Relaxed structures from a DFT study of these cases:
- Mo(CO)6 adsorbed on a full inhibitor layer of butylamine (bound by BuNH2 → C4H11N*; 1.7 per nm²) on amorphous Si3N4 with 4.3 NH2 and 4.3 NH per nm²
- the reaction Mo(CO)6 → MoC6O6(NH2)* (in which the surface's Si-N bond parts, with what it took from the surface in brackets) at a full inhibitor layer of butylamine (bound by BuNH2 → C4H11N*; 1.7 per nm²) on amorphous Si3N4 with 4.3 NH2 and 4.3 NH per nm²
- the reaction Mo(CO)6 → Mo(CO)5* + CO at a full inhibitor layer of butylamine (bound by BuNH2 → C4H11N*; 1.7 per nm²) on amorphous Si3N4 with 4.3 NH2 and 4.3 NH per nm²
- Mo(CO)6 adsorbed on a full inhibitor layer of butylamine (bound by BuNH2 → C4H11N*; 1.7 per nm²), less one molecule per cell, on amorphous Si3N4 with 4.3 NH2 and 4.3 NH per nm²
- the reaction Mo(CO)6 → Mo(CO)5* + CO at a full inhibitor layer of butylamine (bound by BuNH2 → C4H11N*; 1.7 per nm²), less one molecule per cell, on amorphous Si3N4 with 4.3 NH2 and 4.3 NH per nm²
- the reaction Mo(CO)6 → MoC6O6(NH2)* (in which the surface's Si-N bond parts, with what it took from the surface in brackets) at a full inhibitor layer of butylamine (bound by BuNH2 → C4H11N*; 1.7 per nm²), less one molecule per cell, on amorphous Si3N4 with 4.3 NH2 and 4.3 NH per nm²

They can include metastable forms and reference structures, such as a clean host or a free molecule. Learned potentials proposed many of the starting structures, and made any amorphous part.

A slab (C13H50MoN48O5Si31), relaxed in r2SCAN+rVV10 with the first 39 atoms held:
148
Lattice="10.7284 0 0 0.5929 10.8538 0 0 0 27.5" pbc="T T F"
H 2.188 4.547 6
H 5.754 2.33 6.18
H 10.494 4.261 6.169
H 3.997 7.335 6.398
H 6.981 8.052 6.417
H 3.483 2.948 6.589
H 6.258 10.457 6.727
H 5.228 4.859 6.786
Si 1.007 4.577 6.898
H 1.956 8.568 7.009
H 10.335 1.802 7.178
N 3.734 6.919 7.282
Si 5.192 1.868 7.478
N 3.711 2.662 7.536
N 8.811 6.255 7.483
H 2.967 10.382 7.474
N 5.474 0.144 7.553
H 8.732 0.884 7.605
H 11.187 8.916 7.608
N 0.959 6.191 7.706
Si 7.428 7.49 7.714
N 8.138 0.096 7.828
Si 4.791 5.75 7.882
Si 2.231 7.385 7.867
N 10.335 8.554 8.019
N 1.193 3.546 8.275
Si 10.277 6.88 8.401
N 3.258 10.443 8.433
Si 10.619 2.415 8.501
N 6.178 6.616 8.522
Si 6.697 0.455 8.707
N 6.376 2.136 8.839
Si 2.889 3.427 8.774
Si 9.291 9.658 8.783
Si 8.696 4.95 8.914
N 7.897 8.588 8.904
N 9.094 3.269 8.985
N 3.942 4.813 9.137
N 2.371 7.853 9.543
Si 2.186 0.782 9.604
N 0.473 1.069 9.571
Si 3.489 9.251 9.632
Si 7.548 2.989 9.769
N 9.804 5.961 9.773
N 7.28 4.703 9.931
N 3.025 2.243 10.025
N 5.021 8.688 10.042
Si 6.712 8.97 10.103
Si 6.464 6.219 10.223
N 7.046 10.664 10.291
N 9.623 10.384 10.418
Si 3.924 5.068 10.846
N 3.254 10.526 10.818
Si 10.568 0.042 10.992
Si 1.932 7.074 11.139
N 8.093 2.13 11.184
N 5.047 6.25 11.221
N 7.048 7.64 11.173
Si 7.765 0.381 11.259
N 2.304 5.318 11.301
Si 10.017 5.696 11.426
Si 4.743 7.906 11.625
Si 3.582 2.398 11.675
N 4.523 3.769 11.747
N 10.546 4.044 11.7
N 11.077 6.984 11.831
H 5.523 3.694 11.852
N 0.923 9.534 11.913
Si 9.542 2.666 12.118
N 3.067 7.933 12.159
N 10.526 1.252 12.26
Si 4.14 10.59 12.272
N 4.517 1.134 12.373
Si 1.411 4.219 12.372
N 8.631 5.833 12.397
N 2.161 2.651 12.663
Si 7.891 7.352 12.683
Si 10.538 8.441 12.701
N 5.171 9.253 12.689
H 6.154 9.508 12.673
N 7.263 0.241 12.918
H 8.419 5.06 13.01
N 8.926 8.588 13.045
Si 2.169 9.096 13.216
Si 1.238 1.292 13.259
H 8.168 10.15 13.284
Si 5.914 1.169 13.37
N 2.856 10.738 13.435
N 9.023 3.135 13.72
H 7.101 3.191 13.734
H 6.085 6.322 13.804
N 6.222 2.724 13.931
H 5.45 3.371 13.974
N 1.198 4.854 13.972
H 0.805 5.791 13.976
N 6.722 7.097 13.961
N 0.825 8.564 14.124
H 9.65 3.771 14.202
H 8.625 2.45 14.349
H 4.347 8.767 14.374
H 2.048 4.878 14.52
H 3.852 6.531 14.659
H 10.431 1.955 14.825
N 3.433 8.564 14.801
H 6.007 10.123 14.812
N 5.289 0.278 14.933
N 0.57 1.433 14.918
H 7.158 6.965 14.866
H 0.84 7.922 14.901
H 4.27 0.412 14.953
H 0.272 0.474 15.114
O 3.859 3.586 15.352
C 3.531 7.234 15.433
H 7.7 9.089 15.511
H 3.265 9.26 15.522
H 7.937 0.564 15.595
H 2.537 6.92 15.769
C 3.01 3.027 15.892
H 10.096 9.389 16.025
C 5.886 0.705 16.246
H 5.848 1.792 16.262
H 5.423 7.759 16.27
C 7.303 0.192 16.409
H 5.321 5.288 16.401
C 7.99 9.525 16.474
C 4.504 7.265 16.607
C 0.486 4.003 16.832
H 9.455 7.963 16.827
C 9.4 9.053 16.797
Mo 1.482 2.199 16.918
O 10.692 5.018 16.932
H 5.252 0.306 17.039
C 4.86 5.902 17.181
H 7.285 9.158 17.229
C 2.44 0.464 17.272
H 7.692 0.622 17.336
H 4.084 7.893 17.398
H 3.946 5.377 17.484
O 3.581 10.35 17.585
H 9.73 9.435 17.766
C 10.639 1.5 18.034
H 6.739 6.501 18.081
C 5.804 6.014 18.37
C 2.305 2.86 18.585
O 9.804 1.162 18.743
H 6.051 5.033 18.779
H 5.357 6.605 19.172
O 2.817 3.255 19.54

A slab (C14H50MoN48O6Si31), relaxed in r2SCAN+rVV10 with the first 39 atoms held:
150
Lattice="10.7284 0 0 0.5929 10.8538 0 0 0 27.5" pbc="T T F"
H 2.188 4.547 6
H 5.754 2.33 6.18
H 10.494 4.261 6.169
H 3.997 7.335 6.398
H 6.981 8.052 6.417
H 3.483 2.948 6.589
H 6.258 10.457 6.727
H 5.228 4.859 6.786
Si 1.007 4.577 6.898
H 1.956 8.568 7.009
H 10.335 1.802 7.178
N 3.734 6.919 7.282
Si 5.192 1.868 7.478
N 3.711 2.662 7.536
N 8.811 6.255 7.483
H 2.967 10.382 7.474
N 5.474 0.144 7.553
H 8.732 0.884 7.605
H 11.187 8.916 7.608
N 0.959 6.191 7.706
Si 7.428 7.49 7.714
N 8.138 0.096 7.828
Si 4.791 5.75 7.882
Si 2.231 7.385 7.867
N 10.335 8.554 8.019
N 1.193 3.546 8.275
Si 10.277 6.88 8.401
N 3.258 10.443 8.433
Si 10.619 2.415 8.501
N 6.178 6.616 8.522
Si 6.697 0.455 8.707
N 6.376 2.136 8.839
Si 2.889 3.427 8.774
Si 9.291 9.658 8.783
Si 8.696 4.95 8.914
N 7.897 8.588 8.904
N 9.094 3.269 8.985
N 3.942 4.813 9.137
N 2.371 7.853 9.543
Si 2.182 0.774 9.61
N 0.469 1.087 9.608
Si 3.495 9.252 9.629
Si 7.555 2.989 9.77
N 9.801 5.954 9.781
N 7.275 4.702 9.924
N 3.05 2.221 9.988
N 5.025 8.673 10.048
Si 6.714 8.962 10.109
Si 6.455 6.21 10.216
N 7.033 10.662 10.293
N 9.612 10.399 10.435
Si 3.916 5.072 10.846
N 3.267 10.516 10.811
Si 10.551 0.082 11.037
Si 1.933 7.06 11.134
N 8.106 2.145 11.183
N 5.043 6.259 11.226
N 7.097 7.609 11.153
Si 7.744 0.403 11.25
N 2.291 5.311 11.29
Si 10.007 5.663 11.434
Si 3.58 2.391 11.635
Si 4.696 7.908 11.629
H 5.541 3.665 11.695
N 4.536 3.76 11.715
N 10.523 4.03 11.761
N 11.07 6.959 11.819
N 0.928 9.542 11.895
Si 9.507 2.661 12.205
N 3.043 7.929 12.176
Si 4.131 10.588 12.276
N 4.507 1.127 12.353
N 10.497 1.259 12.361
Si 1.421 4.196 12.389
N 8.613 5.788 12.422
N 2.169 2.638 12.577
Si 7.839 7.275 12.671
Si 10.628 8.406 12.669
N 5.163 9.24 12.688
H 6.144 9.502 12.691
N 7.205 0.26 12.891
N 8.978 8.475 13.025
H 8.631 5.137 13.201
Si 1.251 1.328 13.334
Si 2.176 9.129 13.25
Si 5.866 1.227 13.36
H 8.647 9.332 13.447
N 2.849 10.748 13.41
H 7.952 0.482 13.615
O 8.904 3.097 13.723
H 5.302 3.453 13.702
N 6.028 2.793 13.947
H 6.928 3.24 14.017
N 1.313 4.778 13.999
H 6.014 6.522 13.98
N 6.763 7.201 14.025
N 0.827 8.547 14.105
H 0.983 5.716 14.171
H 4.332 8.744 14.4
H 2.056 4.525 14.633
H 2.823 6.624 14.814
N 3.405 8.628 14.825
H 6.057 10.131 14.765
H 7.248 7.076 14.906
H 0.793 7.936 14.899
N 5.567 0.276 14.969
N 8.66 1.24 14.989
N 0.922 1.634 14.979
C 8.808 2.521 14.995
H 0.275 2.374 15.214
H 3.548 0.616 15.312
H 6.472 0.381 15.443
C 3.304 7.317 15.508
H 3.27 9.382 15.492
H 1.742 1.734 15.563
O 9.949 6.535 15.661
H 4.306 6.93 15.707
C 4.476 0.732 15.878
H 8.718 0.894 15.943
C 9.539 5.513 16.003
H 4.645 1.796 16.057
O 5.794 4.945 16.196
C 6.856 4.531 16.369
H 1.587 7.945 16.662
H 1.692 5.447 16.768
C 2.538 7.421 16.816
Mo 8.713 3.866 16.854
H 5.013 9.724 16.959
C 5.035 10.801 17.175
H 2.309 0.076 17.469
C 10.544 3.205 17.487
C 2.268 6.068 17.462
H 3.111 8.047 17.512
H 3.218 5.548 17.629
H 5.358 0.131 17.744
C 7.811 2.344 17.859
O 0.828 2.861 17.906
C 3.227 0.327 18.015
H 3.207 1.414 18.146
O 7.272 1.523 18.459
C 8.587 4.978 18.517
H 0.534 6.68 18.61
C 1.505 6.206 18.772
H 1.328 5.236 19.238
H 3.84 9.416 19.282
C 3.819 10.504 19.378
O 8.516 5.631 19.463
H 2.059 6.822 19.484
H 2.93 10.771 19.95
H 4.695 10.8 19.959

A slab (C10H39MoN47O6Si31), relaxed in r2SCAN+rVV10 with the first 39 atoms held:
134
Lattice="10.7284 0 0 0.5929 10.8538 0 0 0 30" pbc="T T F"
H 2.188 4.547 6
H 5.754 2.33 6.18
H 10.494 4.261 6.169
H 3.997 7.335 6.398
H 6.981 8.052 6.417
H 3.483 2.948 6.589
H 6.258 10.457 6.727
H 5.228 4.859 6.786
Si 1.007 4.577 6.898
H 1.956 8.568 7.009
H 10.335 1.802 7.178
N 3.734 6.919 7.282
Si 5.192 1.868 7.478
N 3.711 2.662 7.536
N 8.811 6.255 7.483
H 2.967 10.382 7.474
N 5.474 0.144 7.553
H 8.732 0.884 7.606
H 11.187 8.916 7.608
N 0.959 6.191 7.706
Si 7.428 7.49 7.714
N 8.138 0.096 7.828
Si 4.791 5.75 7.882
Si 2.231 7.385 7.867
N 10.335 8.554 8.019
N 1.193 3.546 8.275
Si 10.277 6.88 8.401
N 3.258 10.443 8.433
Si 10.619 2.415 8.501
N 6.178 6.616 8.522
Si 6.697 0.455 8.707
N 6.376 2.136 8.839
Si 2.889 3.427 8.774
Si 9.291 9.658 8.783
Si 8.696 4.95 8.914
N 7.897 8.588 8.904
N 9.094 3.269 8.985
N 3.942 4.813 9.137
N 2.371 7.853 9.543
Si 2.203 0.78 9.613
N 0.485 1.081 9.573
Si 3.503 9.245 9.626
Si 7.537 2.996 9.783
N 9.806 5.962 9.775
N 7.289 4.712 9.933
N 3.056 2.233 10.014
N 5.028 8.665 10.035
Si 6.716 8.97 10.106
Si 6.471 6.218 10.231
N 7.021 10.667 10.29
N 9.592 10.432 10.398
Si 3.969 5.031 10.845
N 3.29 10.518 10.821
Si 10.528 0.111 10.96
Si 1.96 7.027 11.128
N 8.089 2.138 11.194
N 7.056 7.644 11.189
Si 7.735 0.402 11.257
N 2.349 5.292 11.33
N 5.059 6.235 11.251
Si 10.024 5.673 11.426
N 4.659 3.685 11.603
Si 4.75 7.898 11.623
Si 3.639 2.371 11.659
N 10.552 4.027 11.693
N 0.381 6.943 11.827
N 0.861 9.538 11.785
Si 9.536 2.659 12.149
N 3.067 7.949 12.143
N 10.544 1.255 12.286
H 5.353 3.85 12.314
Si 4.17 10.571 12.29
N 4.535 1.111 12.43
Si 1.427 4.176 12.36
N 8.651 5.833 12.419
N 2.211 2.637 12.616
Si 7.925 7.365 12.691
Si 10.574 8.4 12.672
N 5.175 9.217 12.698
H 6.158 9.469 12.651
N 7.265 0.217 12.913
Si 2.09 9.206 12.937
H 8.387 5.048 12.998
N 8.988 8.582 13.036
Si 1.263 1.314 13.307
H 8.22 10.147 13.274
N 2.848 10.695 13.41
Si 5.908 1.074 13.458
N 8.989 3.077 13.758
H 6.104 6.5 13.923
N 1.161 4.722 13.998
N 6.822 7.202 14.036
N 0.974 8.548 14.039
H 7.087 3.02 14.112
H 0.774 5.655 14.076
N 6.175 2.565 14.201
H 9.662 3.702 14.196
H 8.945 2.246 14.342
H 5.413 3.208 14.355
O 4.16 5.645 14.428
H 1.965 4.641 14.603
H 5.873 9.854 14.57
H 1.165 7.778 14.661
N 0.824 1.631 14.937
H 7.33 7.004 14.891
N 5.902 10.832 14.9
H 4.321 0.203 15.054
H 0.706 2.595 15.215
H 8.043 0.263 15.397
C 3.875 6.17 15.401
H 1.321 1.1 15.635
H 8.104 9.464 15.55
C 8.082 10.439 16.052
C 6.057 0.062 16.196
H 6.016 1.101 16.524
O 3.141 9.974 16.501
H 10.79 10.625 16.597
C 3.214 8.855 16.711
H 10.291 8.95 16.687
O 11.059 6.265 16.901
H 6.112 10.299 16.922
C 1.439 6.502 17.028
C 10.244 9.906 17.212
Mo 3.451 6.887 17.277
C 8.796 10.344 17.394
C 5.456 7.252 17.496
O 6.576 7.451 17.604
H 8.167 0.463 17.9
C 3.727 4.968 17.937
H 8.268 9.637 18.042
H 10.757 9.805 18.172
O 3.886 3.899 18.305
C 3.103 7.466 19.216
O 2.921 7.769 20.301

A slab (C10H39MoN47O6Si31), relaxed in r2SCAN+rVV10 with the first 39 atoms held:
134
Lattice="10.7284 0 0 0.5929 10.8538 0 0 0 30" pbc="T T F"
H 2.188 4.547 6
H 5.754 2.33 6.18
H 10.494 4.261 6.169
H 3.997 7.335 6.398
H 6.981 8.052 6.417
H 3.483 2.948 6.589
H 6.258 10.457 6.727
H 5.228 4.859 6.786
Si 1.007 4.577 6.898
H 1.956 8.568 7.009
H 10.335 1.802 7.178
N 3.734 6.919 7.282
Si 5.192 1.868 7.478
N 3.711 2.662 7.536
N 8.811 6.255 7.483
H 2.967 10.382 7.474
N 5.474 0.144 7.553
H 8.732 0.884 7.606
H 11.187 8.916 7.608
N 0.959 6.191 7.706
Si 7.428 7.49 7.714
N 8.138 0.096 7.828
Si 4.791 5.75 7.882
Si 2.231 7.385 7.867
N 10.335 8.554 8.019
N 1.193 3.546 8.275
Si 10.277 6.88 8.401
N 3.258 10.443 8.433
Si 10.619 2.415 8.501
N 6.178 6.616 8.522
Si 6.697 0.455 8.707
N 6.376 2.136 8.839
Si 2.889 3.427 8.774
Si 9.291 9.658 8.783
Si 8.696 4.95 8.914
N 7.897 8.588 8.904
N 9.094 3.269 8.985
N 3.942 4.813 9.137
N 2.371 7.853 9.543
Si 2.206 0.779 9.615
N 0.487 1.08 9.57
Si 3.5 9.248 9.632
Si 7.539 2.995 9.784
N 9.804 5.962 9.776
N 7.296 4.715 9.949
N 3.05 2.235 10.015
N 5.03 8.682 10.049
Si 6.718 8.971 10.106
Si 6.456 6.215 10.226
N 7.027 10.667 10.291
N 9.598 10.434 10.393
Si 3.957 5.03 10.84
N 3.296 10.523 10.829
Si 10.535 0.11 10.954
Si 1.965 7.032 11.133
N 8.095 2.137 11.19
N 5.04 6.238 11.221
N 7.028 7.641 11.197
Si 7.743 0.402 11.253
N 2.342 5.294 11.331
Si 10.03 5.678 11.43
N 4.656 3.683 11.587
Si 4.765 7.894 11.626
Si 3.633 2.374 11.658
N 10.553 4.026 11.685
N 0.381 6.952 11.822
N 0.871 9.537 11.771
Si 9.545 2.656 12.148
N 3.077 7.959 12.147
N 10.55 1.252 12.282
H 5.367 3.855 12.279
Si 4.171 10.569 12.307
N 4.533 1.113 12.428
Si 1.422 4.182 12.369
N 8.695 5.849 12.477
N 2.212 2.643 12.628
H 6.167 9.505 12.634
Si 7.915 7.358 12.69
Si 10.565 8.411 12.655
N 5.196 9.212 12.738
H 8.228 5.02 12.816
N 7.266 0.23 12.91
Si 2.085 9.208 12.944
N 8.971 8.595 12.984
Si 1.262 1.315 13.313
H 8.199 10.146 13.259
Si 5.925 1.129 13.427
N 2.847 10.694 13.423
N 8.992 3.064 13.754
H 7.156 3.061 14.018
N 1.133 4.738 14
O 4.112 5.546 13.999
N 6.797 7.029 13.999
N 0.946 8.571 14.028
N 6.216 2.647 14.096
H 0.694 5.65 14.058
H 5.473 3.318 14.204
H 9.589 3.771 14.174
H 6.063 7.709 14.151
H 9.02 2.25 14.362
H 1.94 4.731 14.607
H 1.091 7.863 14.73
H 5.764 10.035 14.677
N 0.799 1.632 14.937
H 7.31 6.913 14.867
N 5.341 0.158 14.95
C 4.353 5.452 15.107
H 4.412 0.521 15.176
H 0.691 2.6 15.208
H 8.716 10.665 15.261
H 1.281 1.101 15.644
H 7.806 9.241 15.694
C 8.063 10.252 16.033
C 6.212 0.231 16.172
H 6.451 1.286 16.316
H 10.723 9.686 16.401
O 7.71 4.413 16.627
O 3.734 2.183 16.802
C 6.617 4.688 16.795
C 4.07 3.27 16.939
H 9.817 8.285 16.949
H 6.209 10.743 17.018
Mo 4.65 5.225 17.125
O 5.514 8.296 17.145
C 5.215 7.192 17.177
C 10.083 9.314 17.205
C 8.835 10.176 17.344
C 2.698 5.789 17.417
O 1.613 6.115 17.561
H 8.523 0.335 17.655
H 10.659 9.291 18.133
H 8.186 9.778 18.134
C 4.909 5.009 19.153
O 5.044 4.888 20.28

A slab (C10H39MoN47O6Si31), relaxed in r2SCAN+rVV10 with the first 39 atoms held:
134
Lattice="10.7284 0 0 0.5929 10.8538 0 0 0 30" pbc="T T F"
H 2.188 4.547 6
H 5.754 2.33 6.18
H 10.494 4.261 6.169
H 3.997 7.335 6.398
H 6.981 8.052 6.417
H 3.483 2.948 6.589
H 6.258 10.457 6.727
H 5.228 4.859 6.786
Si 1.007 4.577 6.898
H 1.956 8.568 7.009
H 10.335 1.802 7.178
N 3.734 6.919 7.282
Si 5.192 1.868 7.478
N 3.711 2.662 7.536
N 8.811 6.255 7.483
H 2.967 10.382 7.474
N 5.474 0.144 7.553
H 8.732 0.884 7.606
H 11.187 8.916 7.608
N 0.959 6.191 7.706
Si 7.428 7.49 7.714
N 8.138 0.096 7.828
Si 4.791 5.75 7.882
Si 2.231 7.385 7.867
N 10.335 8.554 8.019
N 1.193 3.546 8.275
Si 10.277 6.88 8.401
N 3.258 10.443 8.433
Si 10.619 2.415 8.501
N 6.178 6.616 8.522
Si 6.697 0.455 8.707
N 6.376 2.136 8.839
Si 2.889 3.427 8.774
Si 9.291 9.658 8.783
Si 8.696 4.95 8.914
N 7.897 8.588 8.904
N 9.094 3.269 8.985
N 3.942 4.813 9.137
N 2.371 7.853 9.543
Si 2.204 0.78 9.613
N 0.485 1.084 9.578
Si 3.504 9.244 9.623
Si 7.538 2.995 9.785
N 9.806 5.963 9.776
N 7.29 4.712 9.933
N 3.059 2.232 10.012
N 5.028 8.662 10.032
Si 6.715 8.969 10.106
Si 6.472 6.217 10.232
N 7.019 10.667 10.291
N 9.589 10.436 10.401
Si 3.969 5.031 10.844
N 3.291 10.516 10.816
Si 10.525 0.114 10.964
Si 1.96 7.025 11.126
N 8.091 2.136 11.195
N 7.056 7.644 11.19
Si 7.729 0.403 11.261
N 2.349 5.291 11.327
N 5.059 6.234 11.252
Si 10.021 5.673 11.428
N 4.668 3.685 11.599
Si 4.749 7.897 11.619
Si 3.644 2.373 11.655
N 10.551 4.025 11.691
N 0.382 6.94 11.831
N 0.859 9.536 11.778
Si 9.538 2.658 12.149
N 3.067 7.947 12.142
N 10.548 1.253 12.301
H 5.321 3.867 12.345
Si 4.172 10.57 12.282
N 4.535 1.11 12.425
Si 1.427 4.178 12.359
N 8.65 5.835 12.422
N 2.216 2.642 12.609
H 6.161 9.467 12.639
Si 7.922 7.365 12.695
Si 10.573 8.399 12.669
N 5.178 9.216 12.691
N 7.258 0.225 12.92
Si 2.09 9.208 12.927
H 8.381 5.046 12.993
N 8.988 8.582 13.038
Si 1.289 1.323 13.308
H 8.215 10.159 13.282
N 2.85 10.69 13.398
Si 5.893 1.071 13.472
N 8.968 3.094 13.746
H 6.068 6.54 13.929
N 1.158 4.714 13.996
N 6.816 7.211 14.037
N 0.975 8.553 14.039
H 7.039 3.045 14.111
H 0.809 5.659 14.093
N 6.152 2.555 14.236
H 9.648 3.698 14.203
H 8.848 2.27 14.327
H 5.376 3.171 14.427
H 5.788 9.857 14.526
H 1.929 4.56 14.63
O 4.171 5.621 14.578
H 1.186 7.765 14.631
H 7.313 7.001 14.896
N 5.856 10.823 14.89
N 1.015 1.686 14.961
H 4.283 0.225 15.053
H 0.56 2.554 15.202
H 8.151 9.571 15.368
H 0.697 0.921 15.539
C 3.768 6.111 15.529
H 8.007 0.397 15.551
C 8.054 10.435 16.036
C 6.596 10.824 16.193
H 10.479 9.319 16.413
O 3.101 9.907 16.499
H 5.907 0.971 16.618
O 10.769 6.377 16.72
C 3.081 8.794 16.747
C 1.15 6.544 16.922
H 6.082 10.119 16.853
H 10.078 0.089 17.065
C 10.213 9.968 17.252
Mo 3.15 6.823 17.355
C 8.7 10.108 17.378
C 5.126 7.1 17.813
H 8.268 9.179 17.763
C 3.263 4.894 18.04
H 7.867 0.033 18.112
O 6.231 7.257 18.058
H 10.657 9.567 18.166
O 3.337 3.822 18.425
C 2.617 7.433 19.24
O 2.328 7.767 20.293

A slab (C4H39N47Si31), relaxed in r2SCAN+rVV10 with the first 39 atoms held:
121
Lattice="10.7284 0 0 0.5929 10.8538 0 0 0 25" pbc="T T F"
H 2.188 4.547 6
H 5.754 2.33 6.18
H 10.494 4.261 6.169
H 3.997 7.335 6.398
H 6.981 8.052 6.418
H 3.483 2.948 6.589
H 6.258 10.457 6.727
H 5.228 4.859 6.786
Si 1.007 4.577 6.898
H 1.956 8.568 7.009
H 10.335 1.802 7.179
N 3.734 6.919 7.282
Si 5.192 1.868 7.478
N 3.711 2.662 7.536
N 8.811 6.255 7.483
H 2.967 10.382 7.474
N 5.474 0.144 7.553
H 8.732 0.884 7.606
H 11.187 8.916 7.608
N 0.959 6.191 7.706
Si 7.428 7.49 7.714
N 8.138 0.096 7.828
Si 4.791 5.75 7.882
Si 2.231 7.385 7.867
N 10.335 8.554 8.019
N 1.193 3.546 8.275
Si 10.277 6.88 8.401
N 3.258 10.443 8.433
Si 10.619 2.415 8.501
N 6.178 6.616 8.522
Si 6.697 0.455 8.707
N 6.376 2.136 8.839
Si 2.889 3.427 8.774
Si 9.291 9.658 8.783
Si 8.696 4.95 8.914
N 7.897 8.588 8.904
N 9.094 3.269 8.985
N 3.942 4.813 9.137
N 2.371 7.853 9.543
Si 2.2 0.781 9.612
N 0.483 1.082 9.574
Si 3.499 9.246 9.624
Si 7.54 2.994 9.783
N 9.807 5.958 9.778
N 7.288 4.711 9.932
N 3.056 2.232 10.012
N 5.025 8.666 10.029
Si 6.714 8.97 10.104
Si 6.471 6.219 10.231
N 7.021 10.667 10.29
N 9.592 10.432 10.398
Si 3.965 5.037 10.842
N 3.278 10.518 10.821
Si 10.528 0.107 10.963
Si 1.951 7.03 11.126
N 8.091 2.139 11.196
N 5.057 6.238 11.249
N 7.055 7.644 11.186
Si 7.735 0.401 11.257
N 2.342 5.295 11.309
Si 10.016 5.676 11.435
N 4.639 3.697 11.624
Si 4.74 7.901 11.615
Si 3.636 2.371 11.66
N 10.553 4.035 11.728
N 11.101 6.947 11.831
N 0.857 9.533 11.787
N 3.06 7.948 12.144
Si 9.538 2.657 12.159
N 10.544 1.251 12.289
H 5.397 3.83 12.272
Si 4.164 10.571 12.285
N 4.534 1.109 12.423
Si 1.44 4.189 12.367
N 8.636 5.831 12.423
N 2.207 2.637 12.611
H 6.155 9.474 12.622
Si 7.904 7.36 12.698
Si 10.563 8.4 12.682
N 5.173 9.219 12.682
N 7.265 0.209 12.912
Si 2.083 9.206 12.946
H 8.368 5.042 12.997
N 8.975 8.569 13.051
Si 1.266 1.318 13.307
H 8.219 10.136 13.27
N 2.848 10.694 13.417
Si 5.903 1.06 13.457
N 8.984 3.064 13.768
H 5.987 6.6 13.934
N 1.275 4.782 14.002
H 0.912 5.729 14.045
N 6.783 7.219 14.03
N 0.959 8.564 14.043
H 7.088 2.994 14.13
N 6.172 2.543 14.211
H 9.638 3.703 14.214
H 8.959 2.231 14.35
H 5.413 3.189 14.364
H 2.14 4.757 14.529
H 5.869 9.825 14.534
H 1.127 7.862 14.744
N 0.835 1.669 14.932
H 7.247 7.019 14.906
N 5.882 10.799 14.876
H 4.294 0.156 15.006
H 0.824 2.639 15.218
H 8.004 0.367 15.486
H 8.141 9.537 15.486
H 1.235 1.071 15.638
C 8.053 10.466 16.061
C 6.004 0.016 16.188
H 5.912 1.04 16.552
H 10.364 9.115 16.66
H 10.709 10.826 16.787
H 6.074 10.201 16.877
C 10.2 9.997 17.283
C 8.714 10.294 17.422
H 7.975 0.347 18.021
H 8.217 9.483 17.968
H 10.67 9.832 18.254

A slab (C4H39N47Si31), relaxed in r2SCAN+rVV10 with the first 39 atoms held:
121
Lattice="10.7284 0 0 0.5929 10.8538 0 0 0 25" pbc="T T F"
H 2.188 4.547 6
H 5.754 2.33 6.18
H 10.494 4.261 6.169
H 3.997 7.335 6.398
H 6.981 8.052 6.418
H 3.483 2.948 6.589
H 6.258 10.457 6.727
H 5.228 4.859 6.786
Si 1.007 4.577 6.898
H 1.956 8.568 7.009
H 10.335 1.802 7.179
N 3.734 6.919 7.282
Si 5.192 1.868 7.478
N 3.711 2.662 7.536
N 8.811 6.255 7.483
H 2.967 10.382 7.474
N 5.474 0.144 7.553
H 8.732 0.884 7.606
H 11.187 8.916 7.608
N 0.959 6.191 7.706
Si 7.428 7.49 7.714
N 8.138 0.096 7.828
Si 4.791 5.75 7.882
Si 2.231 7.385 7.867
N 10.335 8.554 8.019
N 1.193 3.546 8.275
Si 10.277 6.88 8.401
N 3.258 10.443 8.433
Si 10.619 2.415 8.501
N 6.178 6.616 8.522
Si 6.697 0.455 8.707
N 6.376 2.136 8.839
Si 2.889 3.427 8.774
Si 9.291 9.658 8.783
Si 8.696 4.95 8.914
N 7.897 8.588 8.904
N 9.094 3.269 8.985
N 3.942 4.813 9.137
N 2.371 7.853 9.543
Si 2.2 0.78 9.613
N 0.48 1.084 9.579
Si 3.499 9.245 9.625
Si 7.536 2.997 9.782
N 9.815 5.945 9.781
N 7.287 4.713 9.93
N 3.053 2.233 10.015
N 5.026 8.666 10.033
Si 6.715 8.97 10.106
Si 6.474 6.22 10.235
N 7.017 10.669 10.293
N 9.583 10.43 10.399
Si 3.964 5.037 10.841
N 3.275 10.517 10.821
Si 10.521 0.101 10.954
Si 1.956 7.031 11.11
N 8.088 2.141 11.191
N 5.058 6.238 11.25
N 7.063 7.648 11.191
Si 7.73 0.409 11.257
N 2.34 5.302 11.291
Si 10.032 5.67 11.445
N 4.648 3.69 11.611
Si 4.734 7.898 11.615
Si 3.633 2.371 11.661
N 10.577 4.034 11.779
N 11.106 6.962 11.798
N 0.863 9.532 11.768
N 3.056 7.955 12.13
Si 9.53 2.671 12.154
N 10.516 1.24 12.297
H 5.309 3.875 12.349
Si 4.152 10.563 12.286
N 4.523 1.099 12.423
Si 1.485 4.228 12.416
N 8.647 5.841 12.424
N 2.21 2.629 12.626
H 6.148 9.473 12.614
Si 7.918 7.37 12.702
Si 10.569 8.387 12.663
N 5.169 9.213 12.69
N 7.261 0.229 12.922
Si 2.079 9.195 12.941
H 8.422 5.067 13.035
N 8.989 8.589 13.059
Si 1.246 1.331 13.268
H 8.21 10.148 13.27
N 2.828 10.695 13.418
Si 5.881 1.055 13.463
N 8.882 3.062 13.733
H 5.966 6.664 13.918
N 1.593 4.961 13.963
N 6.802 7.223 14.042
N 1.005 8.41 14.027
H 6.944 3.073 14.131
H 1.399 5.953 14.06
H 8.618 2.201 14.204
N 6.087 2.536 14.259
H 9.604 3.489 14.305
H 5.277 3.122 14.407
H 5.829 9.81 14.513
N 0.737 1.834 14.848
H 1.251 4.436 14.754
H 7.269 6.908 14.883
H 0.713 8.914 14.854
N 5.868 10.78 14.874
H 4.285 0.151 15.02
H 10.723 1.283 15.26
H 8.041 9.396 15.447
H 8.025 0.189 15.491
H 1.482 1.927 15.526
C 8.02 10.312 16.048
C 6.594 10.811 16.18
H 5.975 0.985 16.545
H 10.125 8.637 16.685
H 10.718 10.295 16.774
H 6.038 10.175 16.874
C 10.089 9.555 17.276
C 8.657 10.055 17.407
H 8.059 9.313 17.95
H 8.04 0.116 18.011
H 10.535 9.349 18.25
